Relaxed structures from a DFT study of CH2CHCHC adsorbed on Ru/Si-terminated CsCl-type RuSi(110)

They can include metastable forms and reference structures, such as a clean host or a free molecule. Learned potentials proposed many of the starting structures, and made any amorphous part.

A slab (C4H4Ru32Si32), relaxed in rev-vdW-DF2 with the first 32 atoms held:
72
Lattice="10.1525 0 0 -3.3842 9.5719 0 0 0 25" pbc="T T F"
Ru 0.846 1.196 6
Si 3.384 1.196 6
Ru 5.922 1.196 6
Si 8.46 1.196 6
Si 0 3.59 6
Ru 2.538 3.59 6
Si 5.076 3.59 6
Ru 7.614 3.59 6
Ru -0.846 5.982 6
Si 1.692 5.982 6
Ru 4.23 5.982 6
Si 6.768 5.982 6
Si -1.692 8.375 6
Ru 0.846 8.375 6
Si 3.384 8.375 6
Ru 5.922 8.375 6
Si 0 0 8.072
Ru 2.538 0 8.072
Si 5.076 0 8.072
Ru 7.614 0 8.072
Ru -0.846 2.393 8.072
Si 1.692 2.393 8.072
Ru 4.23 2.393 8.072
Si 6.768 2.393 8.072
Si -1.692 4.786 8.072
Ru 0.846 4.786 8.072
Si 3.384 4.786 8.072
Ru 5.922 4.786 8.072
Ru -2.538 7.179 8.072
Si 0 7.179 8.072
Ru 2.538 7.179 8.072
Si 5.076 7.179 8.072
Ru 0.809 1.21 10.132
Ru 5.932 1.21 10.085
Ru 2.543 3.58 10.071
Ru 7.658 3.573 10.126
Ru 4.218 5.991 10.082
Ru 0.849 8.387 10.057
Ru 5.91 8.392 10.072
Si 3.4 1.184 10.174
Si 8.457 1.187 10.206
Si -0.002 3.567 10.208
Si 5.062 3.577 10.16
Ru -0.826 5.976 10.165
Si 1.71 6.004 10.173
Si 6.751 6 10.172
Si -1.689 8.366 10.18
Si 3.378 8.383 10.166
Ru 4.248 2.379 12.129
Ru 0.98 4.687 12.13
Ru 5.893 4.76 12.093
Ru 2.502 7.208 12.114
Ru 7.49 7.268 12.116
Ru -0.827 9.52 12.127
Ru 4.201 9.558 12.124
Si 1.768 2.318 12.178
Si 6.773 2.381 12.225
Si 8.343 4.851 12.236
Si 5.059 -0.001 12.285
Si 10.125 0.047 12.282
Ru -0.811 2.417 12.302
Si 3.414 4.793 12.304
Si 5.015 7.146 12.282
Si -0.03 7.139 12.425
C -0.546 5.588 13.446
C 0.272 4.732 14.229
C -0.078 3.311 14.439
C 8.771 2.795 14.491
H 7.929 3.485 14.596
H 0.736 2.689 14.827
H 8.615 1.809 14.93
H 1.073 5.134 14.86

A slab (C4H4Ru32Si32), relaxed in rev-vdW-DF2 with the first 32 atoms held:
72
Lattice="10.1525 0 0 -3.3842 9.5719 0 0 0 25" pbc="T T F"
Ru 0.846 1.196 6
Si 3.384 1.196 6
Ru 5.922 1.196 6
Si 8.46 1.196 6
Si 0 3.59 6
Ru 2.538 3.59 6
Si 5.076 3.59 6
Ru 7.614 3.59 6
Ru -0.846 5.982 6
Si 1.692 5.982 6
Ru 4.23 5.982 6
Si 6.768 5.982 6
Si -1.692 8.375 6
Ru 0.846 8.375 6
Si 3.384 8.375 6
Ru 5.922 8.375 6
Si 0 0 8.072
Ru 2.538 0 8.072
Si 5.076 0 8.072
Ru 7.614 0 8.072
Ru -0.846 2.393 8.072
Si 1.692 2.393 8.072
Ru 4.23 2.393 8.072
Si 6.768 2.393 8.072
Si -1.692 4.786 8.072
Ru 0.846 4.786 8.072
Si 3.384 4.786 8.072
Ru 5.922 4.786 8.072
Ru -2.538 7.179 8.072
Si 0 7.179 8.072
Ru 2.538 7.179 8.072
Si 5.076 7.179 8.072
Ru 5.946 1.203 10.049
Si 5.082 3.589 10.143
Ru 7.604 3.608 10.067
Ru -0.879 5.986 10.075
Ru 4.231 5.973 10.077
Ru 0.803 8.359 10.063
Ru 5.928 8.374 10.078
Ru 0.893 1.185 10.163
Si 3.427 1.175 10.217
Si 8.45 1.197 10.162
Si -0.037 3.618 10.168
Ru 2.533 3.563 10.16
Si 1.693 6 10.159
Si 6.764 5.972 10.18
Si -1.7 8.368 10.186
Si 3.364 8.399 10.2
Ru 9.226 2.407 12.102
Ru 5.886 4.728 12.114
Ru 0.799 4.89 12.104
Ru 2.556 7.179 12.112
Ru 7.591 7.173 12.12
Ru 4.287 9.559 12.132
Si 0.03 0.019 12.215
Ru 4.348 2.279 12.183
Si 8.431 4.786 12.22
Si 5.079 7.135 12.209
Si 1.461 2.628 12.303
Si 3.352 4.764 12.27
Si 0.078 7.221 12.252
Ru -0.737 9.484 12.252
Si 6.739 2.286 12.366
Si 1.902 9.548 12.879
C 2.725 1.787 13.343
C 2.392 0.781 14.294
C -0.102 9.313 14.638
H 1.366 0.725 14.681
C 1.383 9.46 14.728
H -0.552 8.45 15.139
H 5.051 0.822 15.238
H 1.846 8.607 15.24

A slab (C4H4Ru32Si32), relaxed in rev-vdW-DF2 with the first 32 atoms held:
72
Lattice="10.1525 0 0 -3.3842 9.5719 0 0 0 25" pbc="T T F"
Ru 0.846 1.196 6
Si 3.384 1.196 6
Ru 5.922 1.196 6
Si 8.46 1.196 6
Si 0 3.59 6
Ru 2.538 3.59 6
Si 5.076 3.59 6
Ru 7.614 3.59 6
Ru -0.846 5.982 6
Si 1.692 5.982 6
Ru 4.23 5.982 6
Si 6.768 5.982 6
Si -1.692 8.375 6
Ru 0.846 8.375 6
Si 3.384 8.375 6
Ru 5.922 8.375 6
Si 0 0 8.072
Ru 2.538 0 8.072
Si 5.076 0 8.072
Ru 7.614 0 8.072
Ru -0.846 2.393 8.072
Si 1.692 2.393 8.072
Ru 4.23 2.393 8.072
Si 6.768 2.393 8.072
Si -1.692 4.786 8.072
Ru 0.846 4.786 8.072
Si 3.384 4.786 8.072
Ru 5.922 4.786 8.072
Ru -2.538 7.179 8.072
Si 0 7.179 8.072
Ru 2.538 7.179 8.072
Si 5.076 7.179 8.072
Ru 0.829 1.201 10.087
Si 3.393 1.21 10.148
Ru 5.91 1.192 10.083
Ru 2.552 3.577 10.075
Ru 7.618 3.595 10.087
Ru -0.852 6.006 10.144
Ru 4.249 5.961 10.079
Ru 5.923 8.364 10.093
Si 8.448 1.205 10.184
Si 0.002 3.583 10.168
Si 5.08 3.588 10.185
Si 1.724 5.959 10.171
Si 6.765 5.985 10.187
Si -1.693 8.394 10.188
Ru 0.824 8.364 10.155
Si 3.394 8.377 10.162
Ru 7.57 0.004 12.12
Ru 4.214 2.364 12.121
Ru 9.287 2.428 12.134
Ru 0.882 4.712 12.111
Ru 5.947 4.78 12.126
Ru 2.633 7.171 12.109
Ru 2.432 0.072 12.176
Si 10.046 0.078 12.205
Si 6.751 2.378 12.238
Si -1.68 4.834 12.222
Si 3.402 4.778 12.233
Ru 7.533 7.29 12.191
Si 0.259 7.019 12.324
Si 5.098 7.198 12.344
Si 1.645 9.535 12.27
Si 1.674 2.367 12.378
C -0.939 7.946 13.362
C -1.794 7.492 14.389
H -1.603 6.492 14.803
H -2.666 9.409 14.941
C -2.605 8.355 15.235
C 6.924 7.939 16.351
H 6.96 6.894 16.666
H 6.353 8.627 16.972

A slab (C4H4Ru32Si32), relaxed in rev-vdW-DF2 with the first 32 atoms held:
72
Lattice="10.1525 0 0 -3.3842 9.5719 0 0 0 25" pbc="T T F"
Ru 0.846 1.196 6
Si 3.384 1.196 6
Ru 5.922 1.196 6
Si 8.46 1.196 6
Si 0 3.59 6
Ru 2.538 3.59 6
Si 5.076 3.59 6
Ru 7.614 3.59 6
Ru -0.846 5.982 6
Si 1.692 5.982 6
Ru 4.23 5.982 6
Si 6.768 5.982 6
Si -1.692 8.375 6
Ru 0.846 8.375 6
Si 3.384 8.375 6
Ru 5.922 8.375 6
Si 0 0 8.072
Ru 2.538 0 8.072
Si 5.076 0 8.072
Ru 7.614 0 8.072
Ru -0.846 2.393 8.072
Si 1.692 2.393 8.072
Ru 4.23 2.393 8.072
Si 6.768 2.393 8.072
Si -1.692 4.786 8.072
Ru 0.846 4.786 8.072
Si 3.384 4.786 8.072
Ru 5.922 4.786 8.072
Ru -2.538 7.179 8.072
Si 0 7.179 8.072
Ru 2.538 7.179 8.072
Si 5.076 7.179 8.072
Ru 0.841 1.221 10.149
Ru 5.94 1.173 10.076
Ru 7.616 3.575 10.097
Ru -0.863 5.986 10.09
Si 1.702 5.996 10.148
Ru 4.219 5.977 10.082
Ru 0.853 8.363 10.08
Ru 5.926 8.382 10.086
Si 3.419 1.173 10.169
Si 8.455 1.197 10.184
Si -0.003 3.609 10.187
Ru 2.515 3.58 10.156
Si 5.089 3.593 10.158
Si 6.76 5.991 10.182
Si -1.689 8.371 10.171
Si 3.388 8.374 10.182
Ru 4.334 2.392 12.106
Ru 5.881 4.791 12.118
Ru 2.524 7.153 12.119
Ru 7.592 7.214 12.137
Ru -0.806 9.503 12.121
Ru 4.252 9.57 12.126
Si 0 0.032 12.212
Ru 9.232 2.498 12.195
Ru 0.743 4.863 12.178
Si 8.355 4.857 12.212
Si 5.062 7.172 12.242
Si 1.715 9.566 12.23
Si 1.958 2.256 12.289
Si 3.344 4.755 12.272
Si 6.798 2.422 12.359
Si -0.01 7.162 12.37
C 0.77 3.163 13.355
C -0.099 2.734 14.377
H -0.805 3.46 14.8
H 2.19 1.197 14.919
C 0.09 1.522 15.172
C 1.243 0.838 15.327
H 9.344 1.161 15.684
H -2.109 9.491 15.912

A slab (C4H4Ru32Si32), relaxed in rev-vdW-DF2 with the first 32 atoms held:
72
Lattice="10.1525 0 0 -3.3842 9.5719 0 0 0 25" pbc="T T F"
Ru 0.846 1.196 6
Si 3.384 1.196 6
Ru 5.922 1.196 6
Si 8.46 1.196 6
Si 0 3.59 6
Ru 2.538 3.59 6
Si 5.076 3.59 6
Ru 7.614 3.59 6
Ru -0.846 5.982 6
Si 1.692 5.982 6
Ru 4.23 5.982 6
Si 6.768 5.982 6
Si -1.692 8.375 6
Ru 0.846 8.375 6
Si 3.384 8.375 6
Ru 5.922 8.375 6
Si 0 0 8.072
Ru 2.538 0 8.072
Si 5.076 0 8.072
Ru 7.614 0 8.072
Ru -0.846 2.393 8.072
Si 1.692 2.393 8.072
Ru 4.23 2.393 8.072
Si 6.768 2.393 8.072
Si -1.692 4.786 8.072
Ru 0.846 4.786 8.072
Si 3.384 4.786 8.072
Ru 5.922 4.786 8.072
Ru -2.538 7.179 8.072
Si 0 7.179 8.072
Ru 2.538 7.179 8.072
Si 5.076 7.179 8.072
Ru 0.818 1.205 10.076
Ru 5.921 1.184 10.082
Ru 2.524 3.587 10.097
Ru 7.619 3.595 10.086
Ru -0.822 5.986 10.149
Ru 4.239 5.968 10.09
Si 3.393 8.389 10.148
Ru 5.909 8.377 10.08
Si 3.383 1.21 10.157
Si 8.458 1.199 10.182
Si 0.002 3.585 10.184
Si 5.087 3.584 10.182
Si 1.711 5.987 10.188
Si 6.763 5.984 10.172
Si -1.726 8.4 10.169
Ru 0.845 8.35 10.156
Ru 2.502 0.098 12.105
Ru 4.248 2.356 12.118
Ru 9.297 2.412 12.126
Ru 5.963 4.776 12.137
Ru 7.536 7.194 12.121
Ru 4.21 9.55 12.119
Si 10.14 0.02 12.23
Si 6.766 2.377 12.242
Si 3.486 4.711 12.213
Si -1.662 4.796 12.211
Ru 0.969 4.75 12.196
Ru 2.644 7.107 12.179
Si -0.218 7.385 12.287
Si 1.677 9.524 12.273
Si 1.709 2.431 12.359
Si 5.063 7.164 12.37
C 1.032 6.566 13.355
C 0.91 5.606 14.378
H 1.826 5.178 14.804
H -1.297 7.262 14.908
C -0.3 5.385 15.167
C -1.326 6.249 15.315
H -0.348 4.419 15.681
H 7.944 5.978 15.896
